Relaxed structures from a DFT study of PO adsorbed on Al-terminated Al3Ti(110)

They can include metastable forms and reference structures, such as a clean host or a free molecule. Learned potentials proposed many of the starting structures, and made any amorphous part.

A slab (Al66OPTi18), relaxed in rev-vdW-DF2 with the first 48 atoms held:
86
Lattice="10.842 0 0 -2.7105 12.9145 0 0 0 22.5" pbc="T T F"
Al 1.355 2.152 6
Al 4.066 2.152 6
Al 6.776 2.152 6
Al 9.487 2.152 6
Al -1.355 6.457 6
Al 1.355 6.457 6
Al 4.066 6.457 6
Al 6.776 6.457 6
Al -1.355 10.762 6
Al 1.355 10.762 6
Al 4.066 10.762 6
Al 6.776 10.762 6
Al 0 0 7.355
Ti 2.711 0 7.355
Al 5.421 0 7.355
Ti 8.132 0 7.355
Ti 0 4.305 7.355
Al 2.71 4.305 7.355
Ti 5.421 4.305 7.355
Al 8.132 4.305 7.355
Al 0 8.61 7.355
Ti 2.711 8.61 7.355
Al 5.421 8.61 7.355
Ti 8.131 8.61 7.355
Al 1.355 2.152 8.71
Al 4.066 2.152 8.71
Al 6.776 2.152 8.71
Al 9.487 2.152 8.71
Al -1.355 6.457 8.71
Al 1.355 6.457 8.71
Al 4.066 6.457 8.71
Al 6.776 6.457 8.71
Al -1.355 10.762 8.71
Al 1.355 10.762 8.71
Al 4.066 10.762 8.71
Al 6.776 10.762 8.71
Ti 0 0 10.066
Al 2.711 0 10.066
Ti 5.421 0 10.066
Al 8.132 0 10.066
Al 0 4.305 10.066
Ti 2.71 4.305 10.066
Al 5.421 4.305 10.066
Ti 8.132 4.305 10.066
Ti 0 8.61 10.066
Al 2.711 8.61 10.066
Ti 5.421 8.61 10.066
Al 8.131 8.61 10.066
Al 1.358 2.158 11.408
Al 4.07 2.158 11.391
Al 6.781 2.153 11.386
Al 1.36 6.459 11.395
Al 4.066 6.457 11.411
Al 6.78 6.453 11.408
Al 9.48 6.458 11.388
Al -1.359 10.763 11.407
Al 1.354 10.756 11.406
Al 4.066 10.759 11.41
Al 6.775 10.766 11.409
Al 9.485 2.163 11.453
Ti 8.115 0.009 12.779
Ti 0.003 4.281 12.827
Ti 5.421 4.31 12.762
Ti 2.71 8.608 12.788
Ti 8.123 8.623 12.79
Ti 0.003 12.913 12.772
Al 2.731 4.304 12.908
Al 8.119 4.282 12.918
Al 2.7 12.89 12.948
Al -0.01 0.055 12.967
Al -0.002 8.616 12.988
Al 5.417 8.621 12.984
Al 6.707 2.14 14.023
Al 4.117 2.163 14.039
Al 1.374 6.457 14.041
Al 9.46 6.469 14.023
Al 1.528 2.042 14.116
Al 4.07 6.455 14.069
Al 6.768 6.456 14.062
Al -1.36 10.775 14.059
Al 1.354 10.761 14.064
Al 4.064 10.772 14.066
Al 6.765 10.791 14.065
Al 9.316 2.053 14.253
P 0.219 3.665 15.25
O 9.797 2.738 15.83

A slab (Al66OPTi18), relaxed in rev-vdW-DF2 with the first 48 atoms held:
86
Lattice="10.842 0 0 -2.7105 12.9145 0 0 0 22.5" pbc="T T F"
Al 1.355 2.152 6
Al 4.066 2.152 6
Al 6.776 2.152 6
Al 9.487 2.152 6
Al -1.355 6.457 6
Al 1.355 6.457 6
Al 4.066 6.457 6
Al 6.776 6.457 6
Al -1.355 10.762 6
Al 1.355 10.762 6
Al 4.066 10.762 6
Al 6.776 10.762 6
Al 0 0 7.355
Ti 2.711 0 7.355
Al 5.421 0 7.355
Ti 8.132 0 7.355
Ti 0 4.305 7.355
Al 2.71 4.305 7.355
Ti 5.421 4.305 7.355
Al 8.132 4.305 7.355
Al 0 8.61 7.355
Ti 2.711 8.61 7.355
Al 5.421 8.61 7.355
Ti 8.131 8.61 7.355
Al 1.355 2.152 8.71
Al 4.066 2.152 8.71
Al 6.776 2.152 8.71
Al 9.487 2.152 8.71
Al -1.355 6.457 8.71
Al 1.355 6.457 8.71
Al 4.066 6.457 8.71
Al 6.776 6.457 8.71
Al -1.355 10.762 8.71
Al 1.355 10.762 8.71
Al 4.066 10.762 8.71
Al 6.776 10.762 8.71
Ti 0 0 10.066
Al 2.711 0 10.066
Ti 5.421 0 10.066
Al 8.132 0 10.066
Al 0 4.305 10.066
Ti 2.71 4.305 10.066
Al 5.421 4.305 10.066
Ti 8.132 4.305 10.066
Ti 0 8.61 10.066
Al 2.711 8.61 10.066
Ti 5.421 8.61 10.066
Al 8.131 8.61 10.066
Al 1.338 2.158 11.405
Al 4.058 2.157 11.404
Al 6.773 2.153 11.41
Al 9.479 2.157 11.411
Al 4.075 6.437 11.386
Al 6.784 6.45 11.399
Al -1.349 6.453 11.397
Al 1.36 6.471 11.439
Al 4.065 10.737 11.446
Al -1.367 10.764 11.381
Al 6.771 10.769 11.393
Al 1.361 10.774 11.453
Ti 2.648 0.021 12.766
Ti 0.008 4.332 12.804
Ti 5.441 4.285 12.77
Al 5.481 8.538 12.825
Al -0.019 8.649 12.826
Ti 2.748 8.588 12.796
Ti 8.151 8.611 12.779
Ti 5.395 12.894 12.796
Al 10.789 0.027 12.952
Al 2.728 4.262 12.958
Al 8.145 4.281 12.977
Al 2.684 12.904 12.966
Al 4.139 6.351 14.029
Al -1.331 6.468 14.049
Al 6.715 10.73 14.036
Al -1.476 10.8 14.027
Al 4.058 2.129 14.065
Al 6.762 2.131 14.068
Al 9.469 2.148 14.074
Al 1.333 2.16 14.068
Al 6.808 6.434 14.059
Al 1.403 6.451 14.152
Al 4.01 10.781 14.155
Al 1.136 11.068 14.218
O 3.323 9.185 14.841
P 1.65 8.866 15.082

A slab (Al66OPTi18), relaxed in rev-vdW-DF2 with the first 48 atoms held:
86
Lattice="10.842 0 0 -2.7105 12.9145 0 0 0 22.5" pbc="T T F"
Al 1.355 2.152 6
Al 4.066 2.152 6
Al 6.776 2.152 6
Al 9.487 2.152 6
Al -1.355 6.457 6
Al 1.355 6.457 6
Al 4.066 6.457 6
Al 6.776 6.457 6
Al -1.355 10.762 6
Al 1.355 10.762 6
Al 4.066 10.762 6
Al 6.776 10.762 6
Al 0 0 7.355
Ti 2.711 0 7.355
Al 5.421 0 7.355
Ti 8.132 0 7.355
Ti 0 4.305 7.355
Al 2.71 4.305 7.355
Ti 5.421 4.305 7.355
Al 8.132 4.305 7.355
Al 0 8.61 7.355
Ti 2.711 8.61 7.355
Al 5.421 8.61 7.355
Ti 8.131 8.61 7.355
Al 1.355 2.152 8.71
Al 4.066 2.152 8.71
Al 6.776 2.152 8.71
Al 9.487 2.152 8.71
Al -1.355 6.457 8.71
Al 1.355 6.457 8.71
Al 4.066 6.457 8.71
Al 6.776 6.457 8.71
Al -1.355 10.762 8.71
Al 1.355 10.762 8.71
Al 4.066 10.762 8.71
Al 6.776 10.762 8.71
Ti 0 0 10.066
Al 2.711 0 10.066
Ti 5.421 0 10.066
Al 8.132 0 10.066
Al 0 4.305 10.066
Ti 2.71 4.305 10.066
Al 5.421 4.305 10.066
Ti 8.132 4.305 10.066
Ti 0 8.61 10.066
Al 2.711 8.61 10.066
Ti 5.421 8.61 10.066
Al 8.131 8.61 10.066
Al 1.35 2.155 11.411
Al 4.058 2.155 11.412
Al 6.767 2.155 11.411
Al 9.477 2.152 11.41
Al -1.35 6.445 11.366
Al 1.357 6.456 11.408
Al 4.064 6.455 11.381
Al -1.338 10.763 11.375
Al 1.362 10.766 11.412
Al 4.068 10.761 11.389
Al 6.784 10.767 11.443
Al 6.774 6.463 11.46
Ti 2.7 0.009 12.78
Ti 8.106 0.007 12.789
Ti 0.003 4.292 12.772
Ti 5.405 4.325 12.793
Ti 2.723 8.609 12.781
Ti 8.168 8.591 12.763
Al 0.029 8.613 12.922
Al 5.408 8.61 12.851
Al -0.002 0.037 12.974
Al 5.399 0.028 12.967
Al 2.698 4.284 12.957
Al 8.132 4.3 12.984
Al -1.32 6.424 13.98
Al 4.02 6.44 14.022
Al -1.363 10.794 14.001
Al 4.004 10.77 14.037
Al 1.348 2.161 14.071
Al 4.056 2.164 14.073
Al 6.758 2.165 14.073
Al 9.476 2.151 14.07
Al 1.35 6.456 14.058
Al 1.327 10.765 14.064
Al 6.682 10.97 14.23
Al 6.73 6.304 14.281
P 7.27 8.78 14.965
O 6.62 7.47 15.703

A slab (Al66OPTi18), relaxed in rev-vdW-DF2 with the first 48 atoms held:
86
Lattice="10.842 0 0 -2.7105 12.9145 0 0 0 22.5" pbc="T T F"
Al 1.355 2.152 6
Al 4.066 2.152 6
Al 6.776 2.152 6
Al 9.487 2.152 6
Al -1.355 6.457 6
Al 1.355 6.457 6
Al 4.066 6.457 6
Al 6.776 6.457 6
Al -1.355 10.762 6
Al 1.355 10.762 6
Al 4.066 10.762 6
Al 6.776 10.762 6
Al 0 0 7.355
Ti 2.711 0 7.355
Al 5.421 0 7.355
Ti 8.132 0 7.355
Ti 0 4.305 7.355
Al 2.71 4.305 7.355
Ti 5.421 4.305 7.355
Al 8.132 4.305 7.355
Al 0 8.61 7.355
Ti 2.711 8.61 7.355
Al 5.421 8.61 7.355
Ti 8.131 8.61 7.355
Al 1.355 2.152 8.71
Al 4.066 2.152 8.71
Al 6.776 2.152 8.71
Al 9.487 2.152 8.71
Al -1.355 6.457 8.71
Al 1.355 6.457 8.71
Al 4.066 6.457 8.71
Al 6.776 6.457 8.71
Al -1.355 10.762 8.71
Al 1.355 10.762 8.71
Al 4.066 10.762 8.71
Al 6.776 10.762 8.71
Ti 0 0 10.066
Al 2.711 0 10.066
Ti 5.421 0 10.066
Al 8.132 0 10.066
Al 0 4.305 10.066
Ti 2.71 4.305 10.066
Al 5.421 4.305 10.066
Ti 8.132 4.305 10.066
Ti 0 8.61 10.066
Al 2.711 8.61 10.066
Ti 5.421 8.61 10.066
Al 8.131 8.61 10.066
Al 4.057 2.15 11.396
Al 6.767 2.144 11.401
Al 9.478 2.134 11.386
Al 1.351 2.166 11.438
Al 9.488 6.435 11.446
Al 4.076 6.459 11.38
Al 6.782 6.463 11.394
Al -1.344 10.763 11.411
Al 1.363 10.77 11.403
Al 4.077 10.768 11.406
Al 6.787 10.765 11.411
Al 1.35 6.469 11.451
Ti 2.703 0.023 12.805
Al 8.074 4.233 12.825
Ti -0.035 4.285 12.798
Al 2.731 4.343 12.825
Ti 5.403 4.306 12.779
Ti 2.772 8.628 12.763
Ti 8.159 8.591 12.797
Ti 5.407 12.899 12.774
Al 5.472 8.634 12.947
Al 0.03 8.604 12.963
Al 2.698 12.897 12.973
Al 8.118 12.866 12.964
Al 9.42 2.046 14.029
Al 4.045 2.165 14.047
Al 6.838 6.425 14.035
Al 4.187 6.493 14.027
Al 1.311 2.147 14.15
Al 6.749 2.133 14.062
Al -1.335 10.748 14.074
Al 6.794 10.742 14.077
Al 1.369 10.752 14.062
Al 4.085 10.76 14.063
Al -1.3 6.477 14.154
Al 1.574 6.76 14.214
O -0.617 4.88 14.844
P 1.055 4.561 15.087
